Relaxed structures: FeCuBi2O6

In FeCuBi2O6, every Bi atom was replaced by P, As or Sb. Each began in the structure of FeCuBi2O6, and the atoms and the lattice relaxed within its symmetry.

FeCuSb2O6 (R3), held on the lattice of FeCuBi2O6, spin-polarized, relaxed in PBEsol (VASP):
{"group": "R3", "cell": {"a": 5.5, "c": 13.302}, "sites": [["Cu", "3a", 0, 0, 0.2383], ["Fe", "3a", 0, 0, 0.7771], ["O", "9b", 0.0215, 0.6256, 0.0545], ["O", "9b", 0.0372, 0.3509, 0.5503], ["Sb", "3a", 0, 0, 0.4806], ["Sb", "3a", 0, 0, 0.9994]]}
